Relaxed structures from a DFT study of ClF3 adsorbed on bare Ru(0001)

They can include metastable forms and reference structures, such as a clean host or a free molecule. Learned potentials proposed many of the starting structures, and made any amorphous part.

A slab (ClF3Ru64), relaxed in r2SCAN+rVV10 with the first 32 atoms held:
68
Lattice="10.788 0 0 -5.394 9.3427 0 0 0 27" pbc="T T F"
Ru 0 1.557 5
Ru 2.697 1.557 5
Ru 5.394 1.557 5
Ru 8.091 1.557 5
Ru -1.349 3.893 5
Ru 1.349 3.893 5
Ru 4.045 3.893 5
Ru 6.743 3.893 5
Ru -2.697 6.229 5
Ru 0 6.229 5
Ru 2.697 6.229 5
Ru 5.394 6.229 5
Ru -4.045 8.564 5
Ru -1.349 8.564 5
Ru 1.349 8.564 5
Ru 4.045 8.564 5
Ru 1.349 0.779 7.126
Ru 4.045 0.779 7.126
Ru 6.743 0.779 7.126
Ru 9.44 0.779 7.126
Ru 0 3.114 7.126
Ru 2.697 3.114 7.126
Ru 5.394 3.114 7.126
Ru 8.091 3.114 7.126
Ru -1.349 5.45 7.126
Ru 1.349 5.45 7.126
Ru 4.045 5.45 7.126
Ru 6.743 5.45 7.126
Ru -2.697 7.786 7.126
Ru 0 7.786 7.126
Ru 2.697 7.786 7.126
Ru 5.394 7.786 7.126
Ru 0.012 1.553 9.239
Ru 8.092 1.551 9.244
Ru -1.335 3.893 9.236
Ru -2.687 6.223 9.222
Ru 0.006 6.217 9.236
Ru 2.707 6.22 9.239
Ru 1.354 8.566 9.244
Ru 2.706 1.56 9.256
Ru 5.403 1.552 9.252
Ru 1.356 3.889 9.28
Ru 4.047 3.883 9.256
Ru 6.741 3.886 9.265
Ru 5.401 6.227 9.256
Ru -4.041 8.559 9.257
Ru -1.344 8.569 9.265
Ru 4.056 8.558 9.283
Ru 1.395 0.791 11.284
Ru 4.051 0.801 11.297
Ru 6.713 0.795 11.282
Ru 9.438 0.82 11.281
Ru -0.01 3.087 11.296
Ru 2.713 3.105 11.306
Ru 5.378 3.097 11.297
Ru 8.103 3.075 11.287
Ru 4.057 5.403 11.284
Ru 6.745 5.446 11.305
Ru -1.362 5.457 11.293
Ru 1.366 5.472 11.295
Ru -2.693 7.784 11.306
Ru 0.039 7.793 11.287
Ru 2.66 7.766 11.281
Ru 5.39 7.787 11.317
F 9.428 2.345 12.937
F 1.334 7.011 12.936
Cl -2.672 6.211 13.218
F 5.27 7.849 13.244

A slab (ClF3Ru64), relaxed in r2SCAN+rVV10 with the first 32 atoms held:
68
Lattice="10.788 0 0 -5.394 9.3427 0 0 0 27" pbc="T T F"
Ru 0 1.557 5
Ru 2.697 1.557 5
Ru 5.394 1.557 5
Ru 8.091 1.557 5
Ru -1.349 3.893 5
Ru 1.349 3.893 5
Ru 4.045 3.893 5
Ru 6.743 3.893 5
Ru -2.697 6.229 5
Ru 0 6.229 5
Ru 2.697 6.229 5
Ru 5.394 6.229 5
Ru -4.045 8.564 5
Ru -1.349 8.564 5
Ru 1.349 8.564 5
Ru 4.045 8.564 5
Ru 1.349 0.779 7.126
Ru 4.045 0.779 7.126
Ru 6.743 0.779 7.126
Ru 9.44 0.779 7.126
Ru 0 3.114 7.126
Ru 2.697 3.114 7.126
Ru 5.394 3.114 7.126
Ru 8.091 3.114 7.126
Ru -1.349 5.45 7.126
Ru 1.349 5.45 7.126
Ru 4.045 5.45 7.126
Ru 6.743 5.45 7.126
Ru -2.697 7.786 7.126
Ru 0 7.786 7.126
Ru 2.697 7.786 7.126
Ru 5.394 7.786 7.126
Ru 2.696 1.557 9.245
Ru 5.399 1.561 9.248
Ru -1.354 3.889 9.243
Ru 1.362 3.887 9.242
Ru 0.001 6.223 9.237
Ru 5.396 6.218 9.233
Ru -4.033 8.57 9.246
Ru 1.365 8.553 9.244
Ru 0.007 1.548 9.271
Ru 8.109 1.561 9.253
Ru 4.056 3.889 9.255
Ru 6.751 3.886 9.265
Ru -2.689 6.223 9.25
Ru 2.703 6.233 9.265
Ru -1.348 8.559 9.261
Ru 4.043 8.566 9.263
Ru 1.35 0.802 11.288
Ru 4.055 0.788 11.312
Ru 6.735 0.789 11.298
Ru 9.46 0.798 11.293
Ru 0.004 3.12 11.301
Ru 2.718 3.104 11.284
Ru 5.396 3.135 11.297
Ru 8.077 3.099 11.293
Ru -1.319 5.416 11.293
Ru 1.335 5.413 11.285
Ru 4.039 5.405 11.286
Ru 6.736 5.458 11.3
Ru -2.733 7.764 11.293
Ru -0.002 7.808 11.288
Ru 2.721 7.773 11.315
Ru 5.43 7.79 11.28
F -0.03 4.704 12.932
F -4.034 7.02 12.931
F 2.867 7.64 13.237
Cl 0.003 9.33 13.215

A slab (ClF3Ru64), relaxed in r2SCAN+rVV10 with the first 32 atoms held:
68
Lattice="10.788 0 0 -5.394 9.3427 0 0 0 27" pbc="T T F"
Ru 0 1.557 5
Ru 2.697 1.557 5
Ru 5.394 1.557 5
Ru 8.091 1.557 5
Ru -1.349 3.893 5
Ru 1.349 3.893 5
Ru 4.045 3.893 5
Ru 6.743 3.893 5
Ru -2.697 6.229 5
Ru 0 6.229 5
Ru 2.697 6.229 5
Ru 5.394 6.229 5
Ru -4.045 8.564 5
Ru -1.349 8.564 5
Ru 1.349 8.564 5
Ru 4.045 8.564 5
Ru 1.349 0.779 7.126
Ru 4.045 0.779 7.126
Ru 6.743 0.779 7.126
Ru 9.44 0.779 7.126
Ru 0 3.114 7.126
Ru 2.697 3.114 7.126
Ru 5.394 3.114 7.126
Ru 8.091 3.114 7.126
Ru -1.349 5.45 7.126
Ru 1.349 5.45 7.126
Ru 4.045 5.45 7.126
Ru 6.743 5.45 7.126
Ru -2.697 7.786 7.126
Ru 0 7.786 7.126
Ru 2.697 7.786 7.126
Ru 5.394 7.786 7.126
Ru 0.003 1.555 9.237
Ru 2.7 1.563 9.245
Ru -1.332 3.898 9.235
Ru -2.692 6.22 9.239
Ru 2.698 6.221 9.244
Ru 5.404 6.219 9.248
Ru -1.335 8.554 9.241
Ru 8.091 1.536 9.255
Ru 5.409 1.557 9.255
Ru 1.357 3.891 9.263
Ru 4.051 3.88 9.268
Ru 6.734 3.891 9.263
Ru 0.008 6.222 9.257
Ru -4.048 8.559 9.258
Ru 1.349 8.559 9.261
Ru 4.052 8.562 9.253
Ru 1.373 0.78 11.295
Ru 4.053 0.78 11.31
Ru 6.718 0.755 11.29
Ru 9.444 0.81 11.292
Ru -0.01 3.098 11.297
Ru 2.701 3.138 11.297
Ru 5.379 3.094 11.294
Ru 8.093 3.081 11.268
Ru 1.334 5.438 11.291
Ru 6.79 5.431 11.307
Ru -1.376 5.458 11.31
Ru 4.04 5.453 11.297
Ru -2.682 7.81 11.284
Ru 0.024 7.771 11.289
Ru 2.703 7.765 11.302
Ru 5.358 7.756 11.291
F -1.269 2.289 12.93
F 4.062 7.03 12.932
F -2.698 5.158 12.988
Cl -2.719 9.339 13.225

A slab (ClF3Ru64), relaxed in rev-vdW-DF2 with the first 32 atoms held:
68
Lattice="10.8452 0 0 -5.4226 9.3922 0 0 0 27.1431" pbc="T T F"
Ru 0 1.565 5.026
Ru 2.711 1.565 5.026
Ru 5.423 1.565 5.026
Ru 8.134 1.565 5.026
Ru -1.356 3.914 5.026
Ru 1.356 3.914 5.026
Ru 4.066 3.914 5.026
Ru 6.779 3.914 5.026
Ru -2.711 6.262 5.026
Ru 0 6.262 5.026
Ru 2.711 6.262 5.026
Ru 5.423 6.262 5.026
Ru -4.066 8.609 5.026
Ru -1.356 8.609 5.026
Ru 1.356 8.609 5.026
Ru 4.066 8.609 5.026
Ru 1.356 0.783 7.164
Ru 4.066 0.783 7.164
Ru 6.779 0.783 7.164
Ru 9.49 0.783 7.164
Ru 0 3.131 7.164
Ru 2.711 3.131 7.164
Ru 5.423 3.131 7.164
Ru 8.134 3.131 7.164
Ru -1.356 5.479 7.164
Ru 1.356 5.479 7.164
Ru 4.066 5.479 7.164
Ru 6.779 5.479 7.164
Ru -2.711 7.827 7.164
Ru 0 7.827 7.164
Ru 2.711 7.827 7.164
Ru 5.423 7.827 7.164
Ru 0 1.561 9.31
Ru 2.727 1.562 9.298
Ru 5.425 1.571 9.315
Ru 8.139 1.566 9.302
Ru -1.35 3.911 9.287
Ru 1.36 3.919 9.297
Ru 4.084 3.917 9.302
Ru 6.778 3.902 9.293
Ru -2.709 6.267 9.294
Ru 0.015 6.257 9.318
Ru 2.718 6.251 9.314
Ru 5.422 6.261 9.314
Ru -4.067 8.594 9.307
Ru -1.349 8.607 9.265
Ru 1.354 8.6 9.292
Ru 4.083 8.604 9.29
Ru 6.808 0.787 11.348
Ru 8.122 3.17 11.347
Ru -1.365 5.453 11.341
Ru 9.462 0.744 11.351
Ru 1.346 0.79 11.354
Ru 4.087 0.753 11.354
Ru 0.03 3.132 11.361
Ru 2.714 3.139 11.369
Ru 5.409 3.132 11.353
Ru 1.372 5.497 11.356
Ru 4.069 5.48 11.358
Ru 6.782 5.467 11.358
Ru -0.029 7.824 11.358
Ru 2.723 7.825 11.354
Ru 5.426 7.805 11.352
Ru -2.696 7.85 11.353
F 8.136 0.057 13.009
F -2.688 4.67 13.006
F -1.325 8.614 13.019
Cl 1.339 2.342 13.282

A slab (ClF3Ru64), relaxed in vdW-DF2 with the first 32 atoms held:
68
Lattice="11.1785 0 0 -5.5893 9.6809 0 0 0 27.9774" pbc="T T F"
Ru 0 1.613 5.181
Ru 2.795 1.613 5.181
Ru 5.589 1.613 5.181
Ru 8.384 1.613 5.181
Ru -1.398 4.034 5.181
Ru 1.398 4.034 5.181
Ru 4.191 4.034 5.181
Ru 6.987 4.034 5.181
Ru -2.795 6.455 5.181
Ru 0 6.455 5.181
Ru 2.795 6.455 5.181
Ru 5.589 6.455 5.181
Ru -4.191 8.874 5.181
Ru -1.398 8.874 5.181
Ru 1.398 8.874 5.181
Ru 4.191 8.874 5.181
Ru 1.398 0.807 7.384
Ru 4.191 0.807 7.384
Ru 6.987 0.807 7.384
Ru 9.782 0.807 7.384
Ru 0 3.227 7.384
Ru 2.795 3.227 7.384
Ru 5.589 3.227 7.384
Ru 8.384 3.227 7.384
Ru -1.398 5.647 7.384
Ru 1.398 5.647 7.384
Ru 4.191 5.647 7.384
Ru 6.987 5.647 7.384
Ru -2.795 8.068 7.384
Ru 0 8.068 7.384
Ru 2.795 8.068 7.384
Ru 5.589 8.068 7.384
Ru -1.391 8.871 9.547
Ru -0.002 1.608 9.598
Ru 2.812 1.611 9.586
Ru 5.59 1.62 9.604
Ru 8.389 1.617 9.589
Ru -1.391 4.03 9.575
Ru 1.401 4.04 9.582
Ru 4.208 4.038 9.591
Ru 6.985 4.021 9.578
Ru 2.8 6.444 9.602
Ru -2.794 6.461 9.581
Ru 0.016 6.451 9.608
Ru 5.587 6.453 9.602
Ru -4.193 8.858 9.597
Ru 1.395 8.863 9.579
Ru 4.209 8.869 9.574
Ru 1.383 0.808 11.697
Ru 4.213 0.78 11.699
Ru 7.013 0.818 11.693
Ru 9.754 0.768 11.695
Ru 0.029 3.23 11.703
Ru 2.803 3.239 11.713
Ru 5.573 3.227 11.699
Ru 8.371 3.266 11.693
Ru -1.401 5.621 11.686
Ru 4.195 5.649 11.705
Ru 6.98 5.639 11.703
Ru 1.413 5.669 11.701
Ru 5.595 8.044 11.698
Ru -2.785 8.09 11.699
Ru -0.026 8.062 11.706
Ru 2.808 8.057 11.699
F 8.392 0.067 13.392
F -2.767 4.804 13.39
F -1.36 8.887 13.401
Cl 1.372 2.419 13.734
